Relaxed structures from a DFT study of Mo(CO)6 adsorbed on hydroxylated monoclinic HfO2(-111), with 2.3 terminal OH, 2.3 bridging OH and 2.3 H2O per nm²

They can include metastable forms and reference structures, such as a clean host or a free molecule. Learned potentials proposed many of the starting structures, and made any amorphous part.

A slab (C6H24Hf36MoO90), relaxed in r2SCAN+rVV10 with the first 54 atoms held:
157
Lattice="11.8704 0 0 -4.9449 11.0328 0 0 0 32" pbc="T T F"
H 5.781 0.335 5.001
H 0.175 4.016 5.002
H 6.436 7.677 5
H 2.74 1.61 5.149
H 3.403 8.965 5.148
O 3.085 2.509 5.249
H 2.27 3.106 5.204
H 9.008 5.277 5.155
O -2.521 6.178 5.25
H 8.532 6.772 5.204
O 3.746 9.864 5.249
H 2.93 10.46 5.204
O 6.57 0.337 5.549
O 7.226 7.679 5.548
O 0.965 4.016 5.55
H 7.351 2.435 5.778
H 1.745 6.111 5.779
H -3.86 9.795 5.774
O 7.866 3.129 6.224
O 2.26 6.805 6.224
O -3.345 10.486 6.223
O 10.631 0.476 6.784
O 5.026 4.154 6.785
O -0.58 7.831 6.784
O 4.208 0.469 6.934
O -1.397 4.146 6.936
O 4.867 7.824 6.936
Hf 9.511 2.274 7.338
Hf 3.906 5.952 7.338
Hf -1.699 9.63 7.337
Hf 3.778 2.548 7.42
Hf -1.828 6.225 7.42
Hf 4.438 9.903 7.42
O 8.237 0.675 7.487
O 2.632 4.353 7.487
O -2.974 8.031 7.483
Hf 6.253 0.118 7.598
O 1.75 1.951 7.561
Hf 0.649 3.796 7.598
O 8.016 5.628 7.565
Hf 6.913 7.473 7.598
O 2.41 9.307 7.561
Hf 0.501 0.396 7.899
Hf 6.766 4.074 7.9
Hf 1.161 7.751 7.899
O 5.815 2.093 8.199
O 0.21 5.771 8.199
O 6.476 9.449 8.198
O -0.583 2.231 8.48
O 5.682 5.909 8.48
O 0.077 9.586 8.479
O 8.479 3.11 8.806
O 2.873 6.789 8.806
O -2.731 10.466 8.805
O 3.739 2.848 9.461
O -1.865 6.524 9.459
O 4.398 10.204 9.459
O 6.62 0.161 9.84
O 1.014 3.84 9.841
O 7.279 7.517 9.837
O 0.204 0.295 10.022
O 6.47 3.969 10.022
O 0.866 7.647 10.022
Hf 5.463 1.994 10.36
Hf -0.142 5.671 10.359
Hf 6.121 9.351 10.358
O 4.207 0.413 10.605
Hf -0.266 2.296 10.631
O -1.399 4.091 10.605
Hf 6 5.97 10.615
O 4.865 7.769 10.602
Hf 0.396 9.647 10.618
O 9.647 1.682 10.818
Hf 8.513 3.483 10.812
O 4.041 5.359 10.813
Hf 2.904 7.161 10.81
O -1.563 9.039 10.811
Hf -2.701 10.842 10.807
Hf 8.392 0.1 11.04
Hf 2.789 3.778 11.04
Hf -2.817 7.46 11.033
O 1.771 1.807 11.395
O 8.037 5.481 11.392
O 2.432 9.157 11.398
O 7.234 1.939 11.576
O 1.627 5.614 11.578
O -3.979 9.297 11.566
O 4.516 2.92 11.943
O -1.086 6.604 11.939
O 5.171 10.279 11.939
O -0.252 2.65 12.648
O 6.014 6.322 12.626
O 0.414 9.996 12.633
O 3.231 7.217 12.944
O -2.37 10.891 12.938
O 8.845 3.544 12.956
O 2.44 3.678 13.191
O -3.173 7.367 13.17
O 3.087 11.026 13.19
Hf 1.484 1.698 13.52
Hf 7.745 5.384 13.513
Hf 2.145 9.053 13.526
Hf 7.605 1.968 13.802
Hf 1.994 5.64 13.806
Hf -3.614 9.322 13.796
O 0.24 0.134 13.855
O 5.62 1.412 13.924
O 6.504 3.821 13.863
O 0.007 5.086 13.933
O 0.901 7.492 13.87
O 6.27 8.765 13.9
Hf 4.478 3.221 13.976
Hf -1.131 6.91 13.965
Hf 5.132 10.578 13.97
Hf -1.271 3.502 14.144
Hf 4.995 7.177 14.098
Hf -0.609 10.855 14.1
O 9.646 1.599 14.463
O 4.038 5.299 14.491
O -1.571 8.976 14.49
O 3.229 1.619 14.629
O -2.39 5.343 14.604
O 3.884 8.977 14.64
O 0.431 2.621 15.183
O 6.672 6.351 15.189
O 1.048 10.003 15.202
H 0.937 3.307 15.649
H 7.18 7.081 15.588
H 1.566 10.697 15.644
O -3.947 9.039 15.845
O 7.308 1.775 15.863
O 1.676 5.402 15.863
H 11.149 0.467 16.23
H 5.979 2.669 16.208
O 5.141 3.228 16.163
H 0.394 6.302 16.179
O -0.443 6.878 16.165
H 6.629 9.993 16.194
O 5.831 10.609 16.156
H 5.43 4.14 16.305
H -0.129 7.783 16.3
H 8.118 1.729 16.378
H 2.472 5.425 16.402
H -3.153 9.061 16.386
O 10.099 3.675 16.662
C 9.65 4.269 17.539
O 5.973 5.566 18.083
O -2.184 8.117 18.29
C 7.042 5.414 18.452
C -2.434 7.045 18.589
Mo 8.932 5.149 19.22
C 8.373 3.278 19.86
C -1.065 4.915 20.037
O 8.052 2.237 20.198
O -0.025 4.787 20.485
C 8.281 5.935 21.014
O 7.93 6.352 22.015

A slab (C6H24Hf36MoO90), relaxed in r2SCAN+rVV10 with the first 54 atoms held:
157
Lattice="11.8704 0 0 -4.9449 11.0328 0 0 0 32" pbc="T T F"
H 5.781 0.335 5.001
H 0.175 4.016 5.002
H 6.436 7.677 5
H 2.74 1.61 5.149
H 3.403 8.965 5.148
O 3.085 2.509 5.249
H 2.27 3.106 5.204
H 9.008 5.277 5.155
O -2.521 6.178 5.25
H 8.532 6.772 5.204
O 3.746 9.864 5.249
H 2.93 10.46 5.204
O 6.57 0.337 5.549
O 7.226 7.679 5.548
O 0.965 4.016 5.55
H 7.351 2.435 5.778
H 1.745 6.111 5.779
H -3.86 9.795 5.774
O 7.866 3.129 6.224
O 2.26 6.805 6.224
O -3.345 10.486 6.223
O 10.631 0.476 6.784
O 5.026 4.154 6.785
O -0.58 7.831 6.784
O 4.208 0.469 6.934
O -1.397 4.146 6.936
O 4.867 7.824 6.936
Hf 9.511 2.274 7.338
Hf 3.906 5.952 7.338
Hf -1.699 9.63 7.337
Hf 3.778 2.548 7.42
Hf -1.828 6.225 7.42
Hf 4.438 9.903 7.42
O 8.237 0.675 7.487
O 2.632 4.353 7.487
O -2.974 8.031 7.483
Hf 6.253 0.118 7.598
O 1.75 1.951 7.561
Hf 0.649 3.796 7.598
O 8.016 5.628 7.565
Hf 6.913 7.473 7.598
O 2.41 9.307 7.561
Hf 0.501 0.396 7.899
Hf 6.766 4.074 7.9
Hf 1.161 7.751 7.899
O 5.815 2.093 8.199
O 0.21 5.771 8.199
O 6.476 9.449 8.198
O -0.583 2.231 8.48
O 5.682 5.909 8.48
O 0.077 9.586 8.479
O 8.479 3.11 8.806
O 2.873 6.789 8.806
O -2.731 10.466 8.805
O 3.739 2.847 9.461
O -1.866 6.524 9.459
O 4.397 10.204 9.459
O 6.619 0.161 9.84
O 1.014 3.84 9.841
O 7.278 7.516 9.837
O 0.204 0.295 10.022
O 6.47 3.969 10.022
O 0.865 7.647 10.022
Hf 5.463 1.994 10.36
Hf -0.142 5.67 10.359
Hf 6.121 9.35 10.358
O 4.207 0.413 10.605
Hf -0.267 2.296 10.63
O -1.4 4.092 10.604
Hf 6 5.969 10.616
O 4.865 7.769 10.603
Hf 0.396 9.647 10.618
O 9.646 1.683 10.818
Hf 8.512 3.484 10.813
O 4.041 5.359 10.813
Hf 2.904 7.161 10.81
O -1.563 9.039 10.811
Hf -2.702 10.842 10.807
Hf 8.392 0.1 11.04
Hf 2.789 3.778 11.04
Hf -2.817 7.459 11.033
O 1.77 1.807 11.394
O 8.037 5.481 11.394
O 2.431 9.157 11.398
O 7.234 1.939 11.576
O 1.626 5.614 11.578
O -3.979 9.297 11.565
O 4.516 2.921 11.943
O -1.087 6.604 11.939
O 5.17 10.279 11.938
O -0.253 2.651 12.647
O 6.012 6.319 12.627
O 0.413 9.995 12.632
O 3.23 7.216 12.944
O -2.371 10.891 12.937
O 8.844 3.545 12.956
O 2.439 3.678 13.19
O -3.175 7.366 13.171
O 3.087 11.026 13.19
Hf 1.483 1.697 13.519
Hf 7.743 5.383 13.515
Hf 2.144 9.053 13.526
Hf 7.604 1.968 13.803
Hf 1.993 5.64 13.806
Hf -3.616 9.322 13.793
O 0.238 0.134 13.852
O 5.618 1.411 13.922
O 6.504 3.82 13.867
O 0.005 5.086 13.934
O 0.9 7.492 13.869
O 6.268 8.765 13.896
Hf 4.477 3.221 13.977
Hf -1.133 6.91 13.965
Hf 5.13 10.578 13.97
Hf -1.272 3.502 14.144
Hf 4.994 7.177 14.099
Hf -0.61 10.854 14.099
O 9.643 1.601 14.465
O 4.036 5.298 14.492
O -1.573 8.975 14.489
O 3.227 1.618 14.627
O -2.391 5.343 14.607
O 3.882 8.977 14.64
O 0.431 2.621 15.182
O 6.669 6.352 15.192
O 1.047 10.003 15.202
H 0.937 3.307 15.648
H 7.178 7.082 15.592
H 1.564 10.698 15.642
O -3.954 9.05 15.84
O 7.302 1.761 15.861
O 1.675 5.402 15.864
H 11.143 0.468 16.229
H 5.972 2.652 16.206
O 5.136 3.214 16.163
H 0.4 6.307 16.177
O -0.436 6.886 16.164
H 6.629 9.995 16.188
O 5.828 10.609 16.153
H 5.427 4.122 16.324
H -0.116 7.792 16.286
H 8.111 1.724 16.379
H 2.471 5.425 16.402
H -3.163 9.079 16.385
O 10.121 3.687 16.674
C 9.732 4.309 17.56
O 6.084 5.425 18.151
O -2.193 8.213 18.206
C 7.161 5.357 18.522
C -2.4 7.137 18.523
Mo 9.085 5.245 19.24
C -0.853 5.173 19.942
C 8.693 3.391 20.034
O 0.224 5.142 20.313
O 8.476 2.362 20.476
C 8.461 6.09 21.017
O 8.12 6.541 22.006

A slab (C6H24Hf36MoO90), relaxed in r2SCAN+rVV10 with the first 54 atoms held:
157
Lattice="11.8704 0 0 -4.9449 11.0328 0 0 0 32" pbc="T T F"
H 5.781 0.335 5.001
H 0.175 4.016 5.002
H 6.436 7.677 5
H 2.74 1.61 5.149
H 3.403 8.965 5.148
O 3.085 2.509 5.249
H 2.27 3.106 5.204
H 9.008 5.277 5.155
O -2.521 6.178 5.25
H 8.532 6.772 5.204
O 3.746 9.864 5.249
H 2.93 10.46 5.204
O 6.57 0.337 5.549
O 7.226 7.679 5.548
O 0.965 4.016 5.55
H 7.351 2.435 5.778
H 1.745 6.111 5.779
H -3.86 9.795 5.774
O 7.866 3.129 6.224
O 2.26 6.805 6.224
O -3.345 10.486 6.223
O 10.631 0.476 6.784
O 5.026 4.154 6.785
O -0.58 7.831 6.784
O 4.208 0.469 6.934
O -1.397 4.146 6.936
O 4.867 7.824 6.936
Hf 9.511 2.274 7.338
Hf 3.906 5.952 7.338
Hf -1.699 9.63 7.337
Hf 3.778 2.548 7.42
Hf -1.828 6.225 7.42
Hf 4.438 9.903 7.42
O 8.237 0.675 7.487
O 2.632 4.353 7.487
O -2.974 8.031 7.483
Hf 6.253 0.118 7.598
O 1.75 1.951 7.561
Hf 0.649 3.796 7.598
O 8.016 5.628 7.565
Hf 6.913 7.473 7.598
O 2.41 9.307 7.561
Hf 0.501 0.396 7.899
Hf 6.766 4.074 7.9
Hf 1.161 7.751 7.899
O 5.815 2.093 8.199
O 0.21 5.771 8.199
O 6.476 9.449 8.198
O -0.583 2.231 8.48
O 5.682 5.909 8.48
O 0.077 9.586 8.479
O 8.479 3.11 8.806
O 2.873 6.789 8.806
O -2.731 10.466 8.805
O 3.746 2.864 9.457
O -1.863 6.539 9.459
O 4.407 10.219 9.459
O 6.625 0.162 9.841
O 1.016 3.848 9.837
O 7.284 7.522 9.838
O 0.202 0.294 10.025
O 6.471 3.973 10.023
O 0.863 7.65 10.022
Hf 5.465 1.996 10.357
Hf -0.142 5.673 10.356
Hf 6.124 9.348 10.357
O 4.204 0.416 10.577
Hf -0.263 2.3 10.63
O -1.405 4.092 10.573
Hf 6 5.977 10.615
O 4.86 7.764 10.56
Hf 0.394 9.653 10.622
Hf 8.515 3.487 10.809
O 4.05 5.365 10.841
Hf 2.905 7.168 10.809
O -1.56 9.043 10.829
Hf -2.701 10.851 10.803
O 9.658 1.676 10.852
Hf 8.394 0.093 11.043
Hf 2.787 3.784 11.037
Hf -2.818 7.464 11.042
O 1.777 1.819 11.378
O 8.035 5.488 11.387
O 2.425 9.162 11.392
O 7.239 1.942 11.57
O 1.627 5.623 11.577
O -3.974 9.299 11.57
O 4.505 2.901 11.939
O -1.101 6.582 11.944
O 5.138 10.19 11.955
O -0.219 2.73 12.629
O 6.052 6.418 12.625
O 0.429 10.044 12.634
O 8.861 3.575 12.946
O 3.251 7.241 12.938
O -2.338 10.923 12.926
O 8.037 0.006 13.195
O 2.446 3.696 13.189
O -3.178 7.381 13.197
Hf 1.493 1.711 13.503
Hf 7.76 5.394 13.503
Hf 2.155 9.069 13.517
O 0.196 0.166 13.621
Hf 7.611 1.986 13.786
O 6.499 3.835 13.769
Hf 2.005 5.662 13.804
O 0.906 7.508 13.822
Hf -3.583 9.383 13.785
O 5.634 1.424 13.961
Hf 4.482 3.238 13.965
O 0.023 5.102 13.981
Hf -1.125 6.92 13.964
Hf 5.153 10.602 13.976
Hf -1.262 3.522 14.131
Hf 5.005 7.2 14.108
O 6.349 8.783 14.133
Hf -0.606 10.874 14.114
O 9.654 1.62 14.416
O -1.541 8.952 14.44
O 4.047 5.327 14.465
O 3.242 1.652 14.618
O -2.393 5.348 14.635
O 3.895 8.989 14.634
O 0.421 2.579 15.169
O 6.611 6.223 15.222
O 1.042 9.985 15.215
H 0.941 3.215 15.681
H 7.142 6.832 15.747
O -3.591 10.06 15.747
H 1.567 10.659 15.674
O 7.355 1.894 15.854
O 1.713 5.514 15.873
H 10.986 0.79 16.13
O 5.208 3.371 16.13
H 6.853 10.489 16.119
O 5.901 10.864 16.103
H 6.03 2.792 16.194
H 5.543 4.281 16.151
H 0.44 6.408 16.177
O -0.401 6.984 16.159
H -0.074 7.895 16.208
H 8.169 1.861 16.362
H 2.509 5.542 16.41
H -2.982 9.647 16.361
O 10.159 3.512 16.645
O -3.335 7.482 17.332
C 9.982 4.12 17.605
C -2.927 6.679 18.037
O 0.72 6.392 19.118
C -0.338 5.973 19.171
O 6.666 3.981 19.333
C 7.72 4.415 19.325
Mo -2.249 5.196 19.267
C -1.567 3.655 20.457
C -2.654 6.352 20.94
O -1.188 2.794 21.1
O -2.883 6.993 21.853

A slab (C6H24Hf36MoO90), relaxed in r2SCAN+rVV10 with the first 54 atoms held:
157
Lattice="11.8704 0 0 -4.9449 11.0328 0 0 0 32" pbc="T T F"
H 5.781 0.335 5.001
H 0.175 4.016 5.002
H 6.436 7.677 5
H 2.74 1.61 5.149
H 3.403 8.965 5.148
O 3.085 2.509 5.249
H 2.27 3.106 5.204
H 9.008 5.277 5.155
O -2.521 6.178 5.25
H 8.532 6.772 5.204
O 3.746 9.864 5.249
H 2.93 10.46 5.204
O 6.57 0.337 5.549
O 7.226 7.679 5.548
O 0.965 4.016 5.55
H 7.351 2.435 5.778
H 1.745 6.111 5.779
H -3.86 9.795 5.774
O 7.866 3.129 6.224
O 2.26 6.805 6.224
O -3.345 10.486 6.223
O 10.631 0.476 6.784
O 5.026 4.154 6.785
O -0.58 7.831 6.784
O 4.208 0.469 6.934
O -1.397 4.146 6.936
O 4.867 7.824 6.936
Hf 9.511 2.274 7.338
Hf 3.906 5.952 7.338
Hf -1.699 9.63 7.337
Hf 3.778 2.548 7.42
Hf -1.828 6.225 7.42
Hf 4.438 9.903 7.42
O 8.237 0.675 7.487
O 2.632 4.353 7.487
O -2.974 8.031 7.483
Hf 6.253 0.118 7.598
O 1.75 1.951 7.561
Hf 0.649 3.796 7.598
O 8.016 5.628 7.565
Hf 6.913 7.473 7.598
O 2.41 9.307 7.561
Hf 0.501 0.396 7.899
Hf 6.766 4.074 7.9
Hf 1.161 7.751 7.899
O 5.815 2.093 8.199
O 0.21 5.771 8.199
O 6.476 9.449 8.198
O -0.583 2.231 8.48
O 5.682 5.909 8.48
O 0.077 9.586 8.479
O 8.479 3.11 8.806
O 2.873 6.789 8.806
O -2.731 10.466 8.805
O 3.737 2.846 9.46
O -1.866 6.524 9.459
O 4.399 10.2 9.46
O 6.619 0.16 9.838
O 1.014 3.838 9.839
O 7.278 7.518 9.841
O 0.206 0.292 10.021
O 6.469 3.971 10.022
O 0.865 7.647 10.022
Hf 5.462 1.994 10.359
Hf -0.142 5.671 10.36
Hf 6.121 9.349 10.36
O 4.206 0.414 10.605
Hf -0.265 2.291 10.619
O -1.398 4.091 10.608
Hf 5.998 5.973 10.629
O 4.865 7.769 10.608
Hf 0.396 9.646 10.617
O 9.646 1.683 10.809
Hf 8.509 3.485 10.808
O 4.04 5.359 10.813
Hf 2.906 7.16 10.813
O -1.565 9.039 10.812
Hf -2.7 10.841 10.809
Hf 8.393 0.103 11.037
Hf 2.787 3.777 11.04
Hf -2.816 7.456 11.037
O 1.77 1.803 11.399
O 8.036 5.483 11.391
O 2.432 9.157 11.397
O 7.231 1.94 11.569
O 1.629 5.614 11.575
O -3.979 9.294 11.577
O 4.513 2.926 11.939
O -1.088 6.602 11.939
O 5.179 10.288 11.94
O -0.25 2.633 12.635
O 6.008 6.318 12.645
O 0.408 9.995 12.628
O 8.837 3.535 12.939
O -2.378 10.896 12.942
O 3.237 7.215 12.955
O 8.035 0.007 13.178
O 2.429 3.67 13.189
O -3.167 7.354 13.181
Hf 1.481 1.696 13.528
Hf 7.75 5.375 13.514
Hf 2.139 9.057 13.52
Hf 7.595 1.964 13.802
Hf 1.996 5.64 13.803
Hf -3.617 9.315 13.799
O 0.243 0.133 13.886
O 5.608 1.409 13.898
O 6.507 3.813 13.874
O 0.011 5.087 13.911
O 0.899 7.493 13.862
O 6.265 8.762 13.914
Hf 4.47 3.219 13.97
Hf -1.13 6.9 13.971
Hf 5.129 10.583 13.971
Hf -1.271 3.499 14.101
Hf 4.988 7.179 14.139
Hf -0.613 10.854 14.097
O 9.636 1.62 14.491
O 4.043 5.276 14.473
O -1.577 8.977 14.486
O 3.222 1.622 14.64
O -2.373 5.303 14.623
O 3.878 9.007 14.608
O 0.388 2.653 15.202
O 6.722 6.327 15.173
O 1.046 10.011 15.196
H 0.904 3.352 15.639
H 7.231 7.06 15.57
H 1.561 10.717 15.627
O 7.253 1.677 15.847
O -3.951 8.993 15.848
O 1.678 5.407 15.854
H 5.976 2.625 16.191
O 5.176 3.247 16.164
H 5.559 4.136 16.19
H 0.366 6.332 16.202
O -0.449 6.926 16.162
H 6.621 9.96 16.193
O 5.816 10.567 16.169
H 11.12 0.426 16.283
H -0.104 7.826 16.259
H 8.045 1.708 16.391
H 2.478 5.415 16.387
H -3.155 9.021 16.387
O 4.561 7.229 16.738
O 8.205 4.338 17.343
C 5.218 6.848 17.604
C 7.517 5.007 17.959
O -3.487 8.587 18.886
C 7.637 7.728 18.971
Mo 6.311 6.168 19.168
C 4.994 4.595 19.374
O 4.258 3.734 19.498
C 5.158 7.306 20.429
C 7.377 5.476 20.797
O 4.521 7.94 21.131
O 7.956 5.097 21.703
